Relaxed point defects in Al2BeSiN4 (Pmn21)

Each is one defect in a periodic cell, named by the atoms that it adds and removes. Nearby atoms may have rearranged, and its site needn't be the most stable one. Unless it was free, the lattice is the bulk crystal's, which may come from another functional.

One N vacancy (Al32Be16N63Si16, charge +3), loosely relaxed in r2SCAN:
127
Lattice="-5.999 0 9.6468 5.999 0 9.6468 -5.999 10.3764 0" pbc="T T T"
N -3.005 4.377 1.761
N -6.014 9.592 1.785
N -1.46 1.711 1.855
N -4.549 6.878 1.884
Al -1.508 3.521 2.415
Be -3.02 6.018 2.427
Al -4.492 8.674 2.419
Si -0.4 0.639 2.55
N -2.991 0.78 4.223
N -0.01 0.836 4.158
N -6.002 6.006 4.161
N -3.004 5.969 4.197
N -4.453 3.507 4.33
N -1.536 3.523 4.296
N -7.531 8.7 4.278
N -4.469 8.709 4.3
Al 1.519 1.696 4.811
Si -2.994 4.361 4.829
Al -4.502 6.885 4.819
Al -1.509 6.889 4.822
Si -3.001 9.511 4.839
Al -1.522 1.744 4.859
Be -0.041 4.38 4.87
Be -5.988 9.491 4.877
N -6.033 4.443 6.598
N -2.978 4.388 6.573
N 0.002 4.415 6.612
N -8.995 9.558 6.575
N -6 9.605 6.617
N -3.001 9.564 6.577
N -1.449 1.679 6.718
N 1.458 1.674 6.686
N -7.474 6.876 6.706
N -4.545 6.867 6.709
N -1.459 6.86 6.71
N -4.555 1.696 6.827
Be -2.891 0.772 7.219
Al -1.487 3.499 7.243
Al 1.493 3.487 7.235
Al -4.518 3.599 7.161
Si 0.004 6.035 7.244
Si -6.016 6.058 7.238
Al -7.494 8.673 7.239
Al -4.502 8.674 7.235
Al -1.507 8.659 7.227
Si 0.015 0.843 7.251
Be 2.978 0.821 7.253
Be -2.993 6.027 7.252
Al -4.464 1.712 8.927
N -6.026 0.789 8.971
N -2.95 0.759 9.024
N 0.013 0.814 8.995
N 3.002 0.771 9.026
N -9.007 5.958 9.026
N -6.006 6.005 8.984
N -3.003 5.951 9.023
N 0.003 5.995 8.99
N -7.538 3.516 9.123
N -4.467 3.53 9.094
N -1.541 3.501 9.129
N 1.541 3.505 9.122
N -10.461 8.714 9.132
N -7.541 8.703 9.132
N -4.457 8.701 9.129
N -1.538 8.695 9.125
Al -1.477 1.7 9.649
Al 1.511 1.701 9.638
Al 4.494 1.71 9.6
Si -2.992 4.335 9.632
Be -6.019 4.373 9.636
Al -7.513 6.885 9.619
Al -4.5 6.885 9.622
Al -1.502 6.873 9.615
Al 1.499 6.886 9.637
Si -2.999 9.529 9.647
Be -0.009 9.539 9.631
Si 2.99 4.345 9.655
Be 0.014 4.361 9.67
Si -8.996 9.525 9.654
Be -5.991 9.552 9.668
N -6.027 4.443 11.418
N -2.973 4.358 11.383
N 0.01 4.402 11.447
N -8.995 9.592 11.414
N -2.994 9.565 11.41
N 1.478 1.674 11.541
N -1.464 6.83 11.513
N -7.485 6.872 11.514
N -4.543 6.853 11.526
N -5.993 9.603 11.455
N -1.43 1.656 11.553
Al -1.541 8.593 12.037
Al -7.481 8.652 12.045
Si 0.05 0.837 12.088
Be 2.893 0.804 12.099
Al -1.477 3.482 12.06
Al 1.504 3.489 12.07
Si 0.008 6.023 12.063
Si -6.039 6.088 12.054
Be -2.963 6.051 12.071
Al -4.502 8.664 12.051
Be -2.618 0.639 12.187
Al -4.497 3.911 12.18
N -2.991 0.769 13.813
N 0.017 0.82 13.842
N -3.006 5.949 13.839
N -6.004 6.004 13.8
N -4.448 3.496 13.937
N -1.538 3.511 13.943
N -7.544 8.7 13.934
N -4.451 8.697 13.941
Al -1.494 1.714 14.465
Al 1.51 1.706 14.509
Si -2.969 4.346 14.502
Be -0.009 4.38 14.483
Al -4.5 6.887 14.468
Al -1.503 6.881 14.468
Be -5.997 9.536 14.484
Si -2.997 9.518 14.475
N -3.008 4.372 16.229
N -6.008 9.588 16.25
N -1.488 1.683 16.344
N -4.541 6.866 16.355
Si -0.086 0.808 16.854
Al -1.508 3.502 16.879
Be -3.012 6.019 16.906
Al -4.503 8.669 16.875

One N vacancy (Al32Be16N63Si16, charge -3), loosely relaxed in r2SCAN:
127
Lattice="-5.999 0 9.6468 5.999 0 9.6468 -5.999 10.3764 0" pbc="T T T"
N -2.984 4.383 1.758
N -5.959 9.746 1.789
N -1.682 1.663 1.913
N -4.537 6.908 1.895
Si 0.019 1.154 2.405
Al -1.435 3.441 2.406
Be -2.982 6.013 2.424
Al -4.51 8.772 2.41
N -0.091 0.721 4.244
N -3.035 0.756 4.217
N -5.994 6.01 4.164
N -2.996 5.958 4.202
N -4.46 3.514 4.282
N -1.545 3.507 4.309
N -7.555 8.688 4.294
N -4.446 8.697 4.305
Al 1.458 1.699 4.598
Al -1.52 1.679 4.816
Si -2.992 4.333 4.818
Be 0.03 4.349 4.836
Al -4.49 6.893 4.801
Al -1.493 6.878 4.805
Si -2.986 9.525 4.84
Be -6.035 9.555 4.864
N -6.003 4.418 6.599
N -3 4.374 6.564
N -0.009 4.414 6.638
N -9.003 9.542 6.575
N -2.995 9.536 6.589
N -6.006 9.584 6.646
N -4.549 1.675 6.672
N -1.479 1.676 6.718
N 1.457 1.659 6.656
N -7.456 6.866 6.702
N -4.538 6.86 6.698
N -1.452 6.862 6.704
Be 2.989 0.83 7.232
Si 0.004 0.854 7.217
Al -4.504 3.48 7.209
Al -1.507 3.482 7.235
Al 1.504 3.461 7.178
Si -5.998 6.032 7.236
Si 0 6.027 7.25
Al -7.502 8.673 7.241
Al -4.503 8.671 7.231
Al -1.489 8.674 7.236
Be -3.016 0.826 7.259
Be -2.999 6.005 7.256
N -3.028 0.765 8.993
N -0.01 0.825 8.981
N 3.014 0.773 9.014
N -8.996 5.961 9.036
N -5.998 6.019 8.979
N -2.994 5.97 9.023
N 0.003 6.013 8.998
N -7.535 3.504 9.115
N -1.553 3.516 9.125
N 1.546 3.511 9.107
N -4.464 3.555 9.052
N -10.452 8.693 9.116
N -7.546 8.696 9.13
N -4.455 8.698 9.12
N -1.54 8.694 9.123
Al -1.548 1.698 9.648
Al 1.512 1.696 9.625
Al -7.496 6.883 9.649
Al -4.492 6.883 9.642
Al 4.558 1.689 9.701
Be -5.968 4.331 9.683
Si -3.03 4.336 9.673
Si 3.012 4.33 9.656
Be -0.011 4.358 9.667
Al -1.504 6.892 9.656
Al 1.508 6.896 9.653
Si -2.993 9.538 9.651
Si -9.008 9.553 9.653
Be -6 9.562 9.662
Be 0.016 9.605 9.678
Al -4.564 1.724 9.768
N -5.963 4.396 11.422
N -3.036 4.399 11.403
N -0.009 4.429 11.444
N -3.005 9.549 11.396
N -8.984 9.609 11.399
N -5.984 9.595 11.441
N -1.371 1.683 11.524
N 1.462 1.674 11.522
N -7.442 6.862 11.535
N -4.537 6.863 11.529
N -1.435 6.913 11.538
Al -4.526 3.071 11.997
Al -1.561 3.479 12.032
Al 1.503 3.489 12.031
Al -7.498 8.686 12.042
Al -4.49 8.658 12.045
Al -1.445 8.766 12.045
Si 0.029 0.844 12.059
Be 2.958 0.834 12.076
Be -2.927 0.979 12.102
Si -5.972 5.987 12.058
Be -3.027 5.988 12.076
Si 0.003 6.056 12.061
N 0.004 0.806 13.807
N -5.995 6.002 13.812
N -2.952 0.743 13.888
N -1.543 3.52 13.936
N -2.992 5.968 13.856
N -7.534 8.682 13.936
N -4.462 8.684 13.936
N -4.471 3.573 14.014
Al 1.495 1.7 14.447
Al -1.504 6.89 14.449
Al -1.503 1.705 14.452
Si -3.015 4.342 14.478
Be -0.014 4.364 14.473
Al -4.495 6.874 14.459
Be -6 9.54 14.476
Si -3.006 9.521 14.474
N -2.98 4.382 16.242
N -5.998 9.586 16.23
N -1.456 1.681 16.33
N -4.542 6.859 16.357
Si -0.004 0.84 16.858
Al -1.49 3.478 16.88
Be -2.992 6.001 16.907
Al -4.507 8.674 16.875
N -0.013 0.772 18.561

One N vacancy (Al32Be16N63Si16, charge +1), loosely relaxed in r2SCAN:
127
Lattice="-5.999 0 9.6468 5.999 0 9.6468 -5.999 10.3764 0" pbc="T T T"
N -3.011 4.383 1.744
N -1.469 1.7 1.892
N -4.545 6.877 1.889
N -6 9.644 1.851
Si -0.002 0.906 2.407
Al -1.502 3.524 2.385
Be -3.001 6.02 2.424
Al -4.505 8.684 2.406
N -2.963 0.767 4.197
N -6 5.996 4.165
N -2.995 5.961 4.199
N -4.452 3.508 4.29
N -1.53 3.53 4.276
N -7.511 8.698 4.313
N -4.49 8.699 4.313
Al -1.481 1.729 4.766
Al 1.477 1.73 4.766
Si -3 4.342 4.825
Be -0.001 4.387 4.835
Al -4.492 6.856 4.819
Al -1.504 6.894 4.818
Si -3.01 9.53 4.842
Be -6 9.227 4.96
N -6 4.412 6.613
N -2.999 4.367 6.571
N -0.001 4.422 6.606
N -8.999 9.556 6.584
N -6.001 9.579 6.61
N -3.002 9.557 6.584
N -4.537 1.672 6.701
N -1.443 1.663 6.66
N 1.438 1.665 6.66
N -7.459 6.861 6.707
N -4.542 6.86 6.707
N -1.46 6.868 6.709
Be -3.006 0.82 7.242
Si -0.002 0.839 7.222
Be 3.007 0.819 7.243
Al -4.502 3.486 7.221
Al -1.492 3.486 7.209
Al 1.489 3.486 7.21
Si -6.001 6.029 7.243
Si -0.002 6.037 7.242
Al -7.514 8.661 7.249
Al -4.487 8.661 7.249
Al -1.493 8.676 7.234
Be -2.993 6.009 7.253
N -6 0.823 8.992
N -2.997 0.775 9.023
N 0 0.811 8.968
N 2.995 0.774 9.023
N -9.003 5.963 9.024
N -6 6.009 8.988
N -2.997 5.962 9.024
N -0.001 6.005 8.99
N -7.543 3.515 9.117
N -4.458 3.516 9.117
N -1.54 3.504 9.103
N 1.537 3.505 9.103
N -10.467 8.708 9.132
N -7.544 8.7 9.128
N -4.457 8.701 9.128
N -1.533 8.708 9.133
Al -4.494 1.707 9.624
Al -1.5 1.699 9.634
Al 1.498 1.699 9.634
Al 4.491 1.707 9.624
Si -2.994 4.342 9.642
Si 2.991 4.342 9.642
Al -7.505 6.884 9.642
Al -4.495 6.885 9.641
Al -1.502 6.889 9.64
Al 1.5 6.889 9.64
Be -6.001 4.372 9.657
Be -0.002 4.364 9.656
Si -9.002 9.533 9.657
Si -2.998 9.533 9.657
Be -6.001 9.551 9.669
Be -0.001 9.57 9.663
N -6.001 4.434 11.429
N -2.992 4.383 11.391
N -0.001 4.42 11.434
N -9.005 9.568 11.406
N -6.001 9.608 11.441
N -2.996 9.568 11.406
N -4.532 1.699 11.54
N -1.46 1.677 11.529
N 1.459 1.676 11.529
N -7.461 6.872 11.531
N -4.539 6.872 11.531
N -1.456 6.877 11.536
Al -4.5 3.524 12.032
Al -1.496 3.493 12.043
Al 1.494 3.492 12.043
Al -7.5 8.682 12.048
Al -4.501 8.682 12.047
Be -2.995 0.825 12.069
Be 2.991 0.825 12.068
Si -0.001 0.85 12.064
Be -3 6.02 12.071
Si -0.001 6.037 12.062
Si -5.999 6.05 12.063
Al -1.497 8.684 12.053
N -3.04 0.767 13.844
N -0.002 0.817 13.813
N -6.001 6.02 13.811
N -3.007 5.96 13.846
N -4.473 3.531 13.923
N -1.55 3.507 13.936
N -7.558 8.708 13.943
N -4.442 8.708 13.943
Al -1.515 1.698 14.455
Al 1.512 1.698 14.455
Si -3.003 4.341 14.472
Be -0.002 4.353 14.487
Al -4.498 6.893 14.464
Al -1.51 6.855 14.465
Si -2.991 9.53 14.489
Be -6.001 9.557 14.492
N -3.005 4.367 16.218
N -1.465 1.672 16.348
N -6.001 9.606 16.265
N -4.541 6.868 16.356
Si -0.001 0.849 16.884
Al -1.5 3.487 16.868
Be -3.008 6.009 16.9
Al -4.51 8.676 16.881

One N vacancy (Al32Be16N63Si16, charge +2, atomic moments summing to 0.4 μB), loosely relaxed in r2SCAN:
127
Lattice="-5.999 0 9.6468 5.999 0 9.6468 -5.999 10.3764 0" pbc="T T T"
N -3.015 4.38 1.757
N -5.991 9.628 1.785
N -1.492 1.702 1.87
N -4.548 6.882 1.884
Al -1.52 3.513 2.408
Be -3.013 6.018 2.429
Al -4.496 8.685 2.415
Si -0.169 0.803 2.464
N -3.002 0.78 4.225
N -0.005 0.829 4.166
N -6.003 6.008 4.164
N -3.005 5.966 4.2
N -4.459 3.508 4.326
N -1.542 3.52 4.295
N -7.533 8.705 4.289
N -4.465 8.707 4.299
Al -1.515 1.722 4.832
Al 1.512 1.695 4.812
Si -2.997 4.355 4.829
Al -4.502 6.887 4.818
Al -1.506 6.884 4.819
Si -2.999 9.51 4.837
Be -0.027 4.373 4.852
Be -5.996 9.521 4.857
N -6.03 4.44 6.601
N -2.986 4.385 6.576
N -0.001 4.415 6.612
N -8.995 9.56 6.58
N -6 9.605 6.617
N -3 9.563 6.577
N -1.453 1.676 6.712
N 1.46 1.674 6.693
N -7.471 6.873 6.705
N -4.545 6.867 6.71
N -1.462 6.861 6.71
N -4.56 1.695 6.818
Be -2.905 0.781 7.226
Si 0.011 0.844 7.246
Al -1.492 3.494 7.234
Al 1.491 3.487 7.23
Al -4.52 3.579 7.171
Si -0.001 6.035 7.244
Si -6.015 6.055 7.238
Al -7.493 8.672 7.234
Al -4.503 8.676 7.233
Al -1.506 8.662 7.232
Be 2.98 0.823 7.253
Be -2.994 6.025 7.255
N -6.039 0.794 8.973
N -2.955 0.759 9.026
N 0.009 0.814 8.993
N 2.997 0.772 9.024
Al -4.478 1.712 9.032
N -9.007 5.961 9.026
N -6.005 6.005 8.984
N -3.001 5.954 9.031
N -0.002 6 8.991
N -7.547 3.517 9.115
N -4.471 3.536 9.099
N -1.544 3.502 9.126
N 1.535 3.508 9.12
N -10.456 8.714 9.13
N -7.538 8.7 9.13
N -4.457 8.7 9.126
N -1.538 8.7 9.126
Al 1.508 1.701 9.64
Al 4.48 1.712 9.621
Si -2.994 4.338 9.642
Be -6.028 4.374 9.645
Al -7.508 6.883 9.628
Al -4.5 6.886 9.632
Al -1.504 6.883 9.632
Al 1.497 6.889 9.637
Al -1.479 1.701 9.65
Si 2.986 4.346 9.654
Be 0.008 4.365 9.669
Si -8.991 9.522 9.657
Si -3 9.531 9.654
Be -0.004 9.546 9.652
Be -5.989 9.55 9.669
N -3.004 4.339 11.392
N -6.027 4.426 11.42
N -0.002 4.412 11.446
N -8.983 9.58 11.414
N -2.998 9.568 11.408
N 1.473 1.678 11.54
N -7.469 6.859 11.522
N -4.542 6.855 11.529
N -1.465 6.857 11.528
N -5.988 9.602 11.455
N -1.432 1.657 11.551
Al -7.472 8.645 12.05
Al -1.51 8.659 12.046
Si 0.048 0.837 12.088
Be 2.944 0.817 12.092
Al -1.489 3.486 12.058
Al 1.493 3.491 12.068
Al -4.533 3.63 12.084
Be -2.996 6.03 12.081
Si 0.001 6.037 12.065
Si -6.012 6.053 12.063
Al -4.493 8.663 12.053
Be -2.653 0.653 12.178
N -2.987 0.765 13.822
N 0.015 0.82 13.84
N -6.002 6.001 13.809
N -3.004 5.956 13.845
N -4.456 3.494 13.926
N -1.542 3.513 13.94
N -7.54 8.697 13.938
N -4.453 8.697 13.945
Al -1.495 1.715 14.462
Al 1.509 1.705 14.507
Si -2.991 4.345 14.477
Be -0.014 4.38 14.483
Al -4.499 6.885 14.467
Al -1.507 6.888 14.461
Be -5.995 9.538 14.487
Si -2.996 9.524 14.477
N -3.015 4.373 16.217
N -1.487 1.683 16.342
N -6.008 9.592 16.255
N -4.544 6.867 16.357
Si -0.076 0.818 16.859
Al -1.515 3.502 16.87
Be -3.012 6.018 16.9
Al -4.503 8.672 16.875

One N vacancy (Al32Be16N63Si16, charge -2, atomic moments summing to 0.4 μB), loosely relaxed in r2SCAN:
127
Lattice="-5.999 0 9.6468 5.999 0 9.6468 -5.999 10.3764 0" pbc="T T T"
N -2.99 4.384 1.757
N -5.97 9.751 1.804
N -1.662 1.663 1.892
N -4.539 6.912 1.891
Al -1.456 3.453 2.4
Be -2.986 6.016 2.424
Al -4.509 8.765 2.403
Si -0.042 1.103 2.471
N -3.029 0.76 4.216
N -5.996 6.01 4.161
N -2.998 5.96 4.199
N -0.082 0.747 4.258
N -4.461 3.514 4.284
N -1.547 3.506 4.303
N -7.552 8.69 4.292
N -4.456 8.704 4.299
Al 1.461 1.689 4.716
Al -1.533 1.691 4.838
Si -2.996 4.338 4.82
Be 0.017 4.341 4.824
Al -4.492 6.895 4.8
Al -1.495 6.88 4.803
Si -2.994 9.527 4.827
Be -6.033 9.547 4.865
N -6.004 4.418 6.598
N -2.999 4.375 6.567
N -0.005 4.413 6.624
N -9.002 9.542 6.574
N -2.996 9.549 6.578
N -6.005 9.588 6.643
N -4.542 1.678 6.684
N -1.473 1.679 6.725
N 1.455 1.662 6.677
N -7.46 6.862 6.697
N -4.539 6.863 6.696
N -1.453 6.866 6.702
Si -0.002 0.848 7.235
Be 2.994 0.825 7.241
Al -4.504 3.486 7.211
Al -1.504 3.488 7.238
Al 1.498 3.47 7.2
Si -5.999 6.033 7.231
Si 0.001 6.03 7.244
Al -7.501 8.667 7.235
Al -4.502 8.672 7.227
Al -1.491 8.678 7.233
Be -3.008 0.821 7.252
Be -2.999 6.007 7.255
N -5.985 0.821 8.97
N -2.999 0.752 8.981
N -0.006 0.821 8.989
N 3.003 0.768 9.011
N -9 5.96 9.03
N -5.998 6.013 8.976
N -2.992 5.967 9.026
N 0.002 6.012 8.992
N -7.542 3.508 9.11
N -4.465 3.55 9.064
N -1.549 3.517 9.127
N 1.543 3.51 9.111
N -10.454 8.701 9.123
N -7.539 8.69 9.126
N -4.454 8.696 9.117
N -1.535 8.706 9.124
Al -1.534 1.701 9.648
Al 1.508 1.697 9.632
Al -7.497 6.879 9.644
Al -4.493 6.882 9.637
Al -1.502 6.895 9.65
Al 1.505 6.897 9.648
Si -8.995 9.541 9.644
Al 4.515 1.695 9.668
Be -5.977 4.345 9.667
Si -3.024 4.337 9.675
Si 3.006 4.335 9.655
Be -0.01 4.363 9.667
Si -2.997 9.533 9.652
Be -5.996 9.556 9.663
Be 0.017 9.615 9.689
Al -4.468 1.73 9.752
N -5.973 4.391 11.415
N -3.035 4.387 11.41
N -0.005 4.432 11.44
N -8.979 9.603 11.393
N -5.982 9.595 11.441
N -3.007 9.55 11.398
N -1.37 1.682 11.526
N 1.466 1.674 11.526
N -7.443 6.857 11.532
N -4.538 6.858 11.526
N -1.438 6.909 11.534
Be -2.885 0.928 12.048
Al -4.543 3.119 11.979
Al -1.54 3.487 12.029
Al 1.5 3.491 12.035
Al -7.491 8.677 12.04
Al -4.492 8.655 12.047
Al -1.457 8.751 12.044
Si 0.034 0.841 12.064
Be 2.958 0.833 12.07
Si -5.975 5.988 12.053
Be -3.028 5.986 12.074
Si 0.004 6.057 12.058
N 0.002 0.804 13.812
N -5.996 5.992 13.807
N -2.981 0.761 13.854
N -1.541 3.512 13.932
N -3 5.959 13.85
N -7.536 8.691 13.935
N -4.464 8.686 13.94
N -4.463 3.521 13.958
Al -1.508 6.884 14.446
Al -1.504 1.701 14.453
Al 1.493 1.701 14.455
Si -3.015 4.329 14.46
Be -0.01 4.364 14.471
Al -4.498 6.874 14.458
Be -5.998 9.547 14.487
Si -3.007 9.521 14.475
N -2.996 4.372 16.223
N -1.455 1.676 16.342
N -5.996 9.602 16.257
N -4.542 6.861 16.353
Si 0.008 0.854 16.888
Al -1.496 3.484 16.87
Be -2.998 6.003 16.898
Al -4.506 8.674 16.879

One N vacancy (Al32Be16N63Si16, charge -4, atomic moments summing to 0.4 μB), loosely relaxed in r2SCAN:
127
Lattice="-5.999 0 9.6468 5.999 0 9.6468 -5.999 10.3764 0" pbc="T T T"
N -2.959 4.364 1.766
N -6.015 9.623 1.767
N -1.644 1.634 1.901
N -4.534 6.88 1.899
Si 0.174 1.145 2.343
Al -1.359 3.399 2.402
Be -2.978 6.001 2.423
Al -4.532 8.765 2.398
N -0.072 0.714 4.234
N -3.03 0.756 4.213
N -5.994 6.007 4.166
N -2.992 5.955 4.202
N -4.454 3.512 4.281
N -1.531 3.508 4.308
N -7.561 8.684 4.298
N -4.442 8.691 4.299
Al 1.455 1.717 4.539
Al -1.497 1.673 4.785
Si -2.982 4.328 4.813
Be 0.031 4.359 4.843
Al -4.487 6.892 4.794
Al -1.497 6.885 4.807
Si -2.994 9.533 4.834
Be -6.027 9.562 4.853
N -6.001 4.419 6.597
N -3 4.37 6.562
N -0.012 4.417 6.646
N -9.006 9.542 6.574
N -2.999 9.539 6.584
N -6.007 9.585 6.641
N -4.548 1.675 6.671
N -1.481 1.676 6.705
N 1.458 1.665 6.657
N -7.455 6.868 6.705
N -4.538 6.86 6.692
N -1.454 6.861 6.703
Be 2.981 0.834 7.227
Si 0.004 0.86 7.208
Al -4.504 3.477 7.216
Al -1.509 3.476 7.237
Al 1.507 3.463 7.175
Si -5.997 6.034 7.235
Al -7.502 8.678 7.239
Al -4.507 8.672 7.226
Al -1.495 8.676 7.231
Be -3.016 0.829 7.264
Be -3.003 5.999 7.259
Si -0.002 6.028 7.255
N -3.032 0.756 8.992
N -0.021 0.832 8.978
N 3.009 0.768 9.007
N -8.994 5.955 9.044
N -6.001 6.03 8.974
N -3.002 5.964 9.022
N -0.001 6.011 9.003
N -7.527 3.496 9.116
N -1.559 3.517 9.128
N 1.551 3.511 9.109
N -4.481 3.557 9.052
N -10.45 8.678 9.106
N -7.547 8.698 9.123
N -4.464 8.7 9.114
N -1.56 8.681 9.107
Al 1.508 1.694 9.621
Al -4.493 6.886 9.645
Si -2.999 9.535 9.648
Al -1.571 1.7 9.664
Al 4.562 1.671 9.705
Be -5.965 4.344 9.68
Si -3.047 4.325 9.685
Si 3.023 4.32 9.667
Be -0.015 4.351 9.672
Al -7.499 6.89 9.653
Al -1.514 6.886 9.659
Al 1.507 6.89 9.66
Si -9.016 9.546 9.654
Be -6.009 9.568 9.657
Be 0.004 9.582 9.693
Al -4.549 1.713 9.871
N -0.009 4.414 11.449
N -5.97 4.466 11.404
N -3.026 4.457 11.414
N -3.017 9.54 11.392
N -8.986 9.571 11.391
N -5.992 9.602 11.44
N -1.381 1.678 11.533
N 1.468 1.67 11.519
N -7.452 6.88 11.539
N -4.539 6.888 11.532
N -1.452 6.886 11.542
Al -4.528 3.171 12.006
Al -1.582 3.473 12.029
Al 1.518 3.483 12.028
Al -7.505 8.693 12.045
Al -4.501 8.674 12.049
Al -1.471 8.733 12.047
Be 2.988 0.83 12.065
Si 0.025 0.851 12.058
Be -3.026 0.974 12.087
Si -5.981 6.025 12.059
Be -3.018 6.013 12.081
Si -0.002 6.044 12.059
N 0.007 0.81 13.807
N -5.998 6.018 13.815
N -2.951 0.749 13.887
N -1.545 3.526 13.939
N -2.988 5.984 13.867
N -7.536 8.69 13.94
N -4.466 8.692 13.941
N -4.465 3.607 14.042
Al -1.504 1.707 14.448
Al 1.501 1.699 14.446
Si -3.007 4.359 14.492
Be -0.014 4.363 14.473
Al -4.495 6.881 14.463
Al -1.499 6.895 14.455
Be -6.003 9.547 14.479
Si -3.004 9.524 14.474
N -6 9.589 16.231
N -1.451 1.682 16.328
N -2.97 4.388 16.255
N -4.544 6.858 16.359
Si 0 0.842 16.872
Al -1.484 3.475 16.887
Be -2.989 6.001 16.918
Al -4.509 8.674 16.876
N -0.007 0.766 18.57

One Be vacancy (Al32Be15N64Si16, charge -1, atomic moments summing to 0.7 μB), loosely relaxed in r2SCAN:
127
Lattice="-5.999 0 9.6468 5.999 0 9.6468 -5.999 10.3764 0" pbc="T T T"
N -3.022 4.378 1.752
N -6 9.605 1.793
N -1.464 1.659 1.883
N -4.544 6.869 1.881
Si -0.001 0.845 2.419
Al -1.539 3.465 2.378
Be -2.999 6.006 2.426
Al -4.505 8.677 2.398
N -3.002 0.773 4.207
N -0.001 0.816 4.169
N -6 6.007 4.161
N -3 5.959 4.195
N -4.464 3.513 4.295
N -1.553 3.507 4.287
N -7.541 8.704 4.288
N -4.459 8.704 4.288
Al -1.504 1.7 4.817
Al 1.503 1.7 4.817
Si -3.005 4.342 4.829
Be -0.001 4.367 4.828
Al -4.496 6.889 4.805
Al -1.513 6.893 4.817
Si -3.003 9.531 4.831
Be -6 9.551 4.846
N -6.001 4.423 6.637
N -2.997 4.373 6.57
N -0.001 4.423 6.605
N -8.997 9.557 6.577
N -6 9.598 6.622
N -3.003 9.557 6.577
N -4.545 1.676 6.702
N -1.458 1.678 6.71
N 1.456 1.678 6.71
N -7.472 6.864 6.678
N -4.528 6.864 6.678
N -1.458 6.87 6.704
Si -0.001 0.843 7.245
Al -1.495 3.494 7.233
Al 1.493 3.494 7.234
Be -3.007 6.01 7.249
Si -0.001 6.039 7.238
Al -7.497 8.661 7.237
Al -4.503 8.66 7.237
Al -1.498 8.679 7.227
Be -3.005 0.824 7.259
Be 3.003 0.824 7.26
Al -4.503 3.497 7.265
Si -6 6.055 7.261
N -6 6.183 8.936
N -6.001 0.814 8.989
N -2.992 0.754 9.027
N -0.001 0.807 8.99
N 2.988 0.754 9.028
N -9.012 5.955 9.027
N -2.988 5.957 9.028
N -0.001 6.016 8.984
N -4.266 3.409 9.085
N -1.477 3.525 9.126
N 1.474 3.525 9.126
N -10.463 8.702 9.12
N -7.557 8.699 9.127
N -4.444 8.7 9.127
N -1.538 8.702 9.12
Al -4.487 1.693 9.633
Al -1.503 1.705 9.628
Al 1.501 1.706 9.628
Al 4.483 1.694 9.632
Si -2.965 4.329 9.644
Si 2.963 4.327 9.643
Al -7.497 6.87 9.63
Al -4.503 6.871 9.63
Al -1.503 6.889 9.633
Al 1.501 6.889 9.633
Be -0.001 4.358 9.657
Si -8.998 9.525 9.652
Be -6.001 9.54 9.659
Si -3.002 9.526 9.652
Be -0.002 9.555 9.661
N -2.979 4.379 11.4
N -0.001 4.424 11.444
N -9.003 9.559 11.402
N -6 9.603 11.441
N -2.997 9.559 11.402
N -4.537 1.658 11.531
N -1.459 1.677 11.527
N 1.457 1.677 11.528
N -7.465 6.866 11.532
N -4.535 6.866 11.532
N -1.456 6.869 11.528
N -5.999 4.408 11.652
Al -4.462 3.465 12.026
Al -7.501 8.678 12.043
Al -4.499 8.678 12.043
Al -1.496 8.677 12.045
Be -3.002 0.82 12.076
Si -0.001 0.848 12.06
Be 3 0.82 12.076
Al -1.488 3.491 12.051
Al 1.486 3.49 12.051
Be -3.001 6.006 12.074
Si -0.001 6.038 12.062
Si -6 6.078 12.072
N -0.001 0.818 13.808
N -6 6.023 13.823
N -3.001 5.959 13.842
N -2.999 0.773 13.854
N -4.448 3.507 13.935
N -1.537 3.513 13.942
N -7.544 8.703 13.938
N -4.456 8.704 13.939
Al -1.501 1.703 14.467
Al 1.499 1.704 14.467
Si -2.996 4.342 14.476
Be -0.001 4.366 14.509
Al -4.488 6.893 14.464
Al -1.505 6.889 14.452
Si -2.997 9.531 14.478
Be -6 9.557 14.487
N -3.005 4.374 16.217
N -1.457 1.676 16.349
N -6 9.607 16.262
N -4.542 6.869 16.351
Si -0.001 0.854 16.888
Al -1.5 3.497 16.913
Be -2.994 6.01 16.895
Al -4.503 8.679 16.875
N -1.739 3.406 18.73
